Relaxed structures: Fm-3m ScS(100) on Im-3m Na(110)

8 cells of ScS(100) on 9 of Na(110), with [010] along [1-12]; the film is strained by +4.4% and −1.6% in the plane and −0.2% along its normal. The learned potential PET-MAD placed the film on the substrate, for up to three pairs of terminations. DFT then relaxed up to 6 Å on each side of the interface, with the rest of the substrate held and the rest of the film rigid, and the same atoms of each slab alone.

The interface (36 Na, 40 S and 40 Sc atoms), relaxed in r2SCAN+rVV10:
116
Lattice="0 10.2471 0 -10.8687 0 0 0 0 35.84" pbc="T T F"
Na -9.66 1.706 6.836
Na -6.037 1.706 6.836
Na -2.414 1.706 6.836
Na -10.867 5.122 6.836
Na -7.245 5.122 6.836
Na -3.622 5.122 6.836
Na -8.452 8.538 6.836
Na -4.829 8.538 6.836
Na -1.206 8.538 6.836
Na -8.452 3.41 9.791
Na -4.83 3.41 9.791
Na -1.207 3.41 9.791
Na -9.66 6.826 9.791
Na -6.037 6.826 9.791
Na -2.414 6.826 9.791
Na -7.245 10.242 9.791
Na -3.622 10.242 9.791
Na 0.001 10.242 9.791
Na -3.514 5.185 12.622
Na -8.561 8.383 12.637
Na -2.35 1.681 12.74
Na -5.89 1.808 12.718
Na -0.014 5.06 12.666
Na -1.195 8.553 12.681
Na -9.588 1.716 12.762
Na -7.188 5.126 12.767
Na -4.824 8.537 12.752
Na -7.355 10.116 15.193
Na -4.557 4.11 15.596
Na -9.678 6.222 15.627
Na -3.877 0.293 15.687
Na -7.924 3.183 15.696
Na -1.109 3.202 15.667
Na -6.216 7.063 15.696
Na -2.341 7.172 15.655
Na -10.707 10.057 15.668
S -9.839 0.16 18.439
S -7.121 2.722 18.445
S -1.68 2.724 18.449
S -9.832 5.289 18.428
S -4.4 5.277 18.41
S -7.107 7.844 18.423
S -1.682 7.845 18.433
S -4.396 0.161 18.468
Sc -7.112 0.162 18.687
Sc -1.689 0.162 18.696
Sc -9.849 2.717 18.686
Sc -4.39 2.711 18.705
Sc -7.123 5.28 18.681
Sc -1.675 5.283 18.685
Sc -4.386 7.849 18.687
Sc -9.833 7.857 18.69
Sc -9.831 0.158 21.091
Sc -4.4 0.162 21.104
Sc -7.111 2.724 21.091
Sc -1.683 2.725 21.095
Sc -9.829 5.288 21.084
Sc -4.401 5.28 21.076
Sc -7.111 7.844 21.081
Sc -1.678 7.844 21.087
S -7.115 0.16 21.17
S -1.679 0.16 21.175
S -9.832 2.723 21.169
S -4.396 2.723 21.179
S -7.114 5.284 21.168
S -1.679 5.285 21.169
S -9.83 7.847 21.171
S -4.394 7.843 21.17
S -9.831 0.161 23.734
Sc -7.114 0.161 23.734
S -4.397 0.161 23.734
Sc -1.68 0.161 23.734
Sc -9.831 2.723 23.734
S -7.114 2.723 23.734
Sc -4.397 2.723 23.734
S -1.68 2.723 23.734
S -9.831 5.284 23.734
Sc -7.114 5.284 23.734
S -4.397 5.284 23.734
Sc -1.68 5.284 23.734
Sc -9.831 7.846 23.734
S -7.114 7.846 23.734
Sc -4.397 7.846 23.734
S -1.68 7.846 23.734
Sc -9.828 0.157 26.346
S -7.114 0.156 26.268
Sc -4.393 0.157 26.346
S -1.68 0.156 26.268
S -9.831 2.718 26.268
Sc -7.11 2.719 26.346
S -4.397 2.718 26.268
Sc -1.676 2.719 26.346
Sc -9.828 5.28 26.346
S -7.114 5.28 26.268
Sc -4.393 5.28 26.346
S -1.68 5.28 26.268
S -9.831 7.842 26.268
Sc -7.11 7.842 26.346
S -4.397 7.842 26.268
Sc -1.676 7.842 26.346
Sc -7.114 0.159 28.723
Sc -1.68 0.159 28.723
Sc -9.831 2.721 28.723
Sc -4.397 2.721 28.723
Sc -7.114 5.283 28.723
Sc -1.68 5.283 28.723
Sc -9.831 7.844 28.723
Sc -4.397 7.844 28.723
S -9.83 0.159 29.022
S -4.396 0.159 29.022
S -7.113 2.72 29.022
S -1.679 2.72 29.022
S -9.83 5.282 29.022
S -4.396 5.282 29.022
S -7.113 7.844 29.022
S -1.679 7.844 29.022

The strained slab of Fm-3m ScS(100) alone (40 S and 40 Sc atoms), relaxed in r2SCAN+rVV10:
80
Lattice="0 10.2471 0 -10.8687 0 0 0 0 24" pbc="T T F"
S -9.824 0.168 6.674
S -4.389 0.167 6.675
S -7.107 2.729 6.674
S -1.672 2.729 6.675
S -9.824 5.291 6.674
S -4.389 5.291 6.675
S -7.107 7.853 6.675
S -1.673 7.853 6.674
Sc -7.11 0.168 6.997
Sc -1.671 0.167 6.996
Sc -9.825 2.729 6.996
Sc -4.391 2.729 6.998
Sc -7.107 5.291 6.997
Sc -1.67 5.292 6.997
Sc -9.826 7.853 6.997
Sc -4.389 7.853 6.996
Sc -9.82 0.164 9.351
Sc -4.391 0.171 9.352
Sc -7.097 2.728 9.351
Sc -1.679 2.73 9.352
Sc -9.826 5.294 9.352
Sc -4.388 5.287 9.352
Sc -7.111 7.854 9.352
Sc -1.665 7.852 9.351
S -7.105 0.167 9.459
S -1.671 0.167 9.458
S -9.822 2.729 9.458
S -4.388 2.729 9.459
S -7.106 5.291 9.458
S -1.672 5.291 9.459
S -9.823 7.853 9.459
S -4.388 7.853 9.458
S -9.822 0.17 12.005
Sc -7.105 0.17 12.005
S -4.388 0.17 12.005
Sc -1.67 0.17 12.005
Sc -9.822 2.732 12.005
S -7.105 2.732 12.005
Sc -4.388 2.732 12.005
S -1.67 2.732 12.005
S -9.822 5.293 12.005
Sc -7.105 5.293 12.005
S -4.388 5.293 12.005
Sc -1.67 5.293 12.005
Sc -9.822 7.855 12.005
S -7.105 7.855 12.005
Sc -4.388 7.855 12.005
S -1.67 7.855 12.005
S -7.104 0.166 14.539
S -1.67 0.166 14.539
S -9.822 2.727 14.539
S -4.387 2.727 14.539
S -7.104 5.289 14.539
S -1.67 5.289 14.539
S -9.822 7.851 14.539
S -4.387 7.851 14.539
Sc -9.818 0.166 14.617
Sc -4.384 0.166 14.617
Sc -7.101 2.728 14.617
Sc -1.666 2.728 14.617
Sc -9.818 5.29 14.617
Sc -4.384 5.29 14.617
Sc -7.101 7.851 14.617
Sc -1.666 7.851 14.617
Sc -7.105 0.168 16.994
Sc -1.67 0.168 16.994
Sc -9.822 2.73 16.994
Sc -4.387 2.73 16.994
Sc -7.105 5.292 16.994
Sc -1.67 5.292 16.994
Sc -9.822 7.854 16.994
Sc -4.387 7.854 16.994
S -9.821 0.168 17.293
S -4.386 0.168 17.293
S -7.103 2.73 17.293
S -1.669 2.73 17.293
S -9.821 5.291 17.293
S -4.386 5.291 17.293
S -7.103 7.853 17.293
S -1.669 7.853 17.293
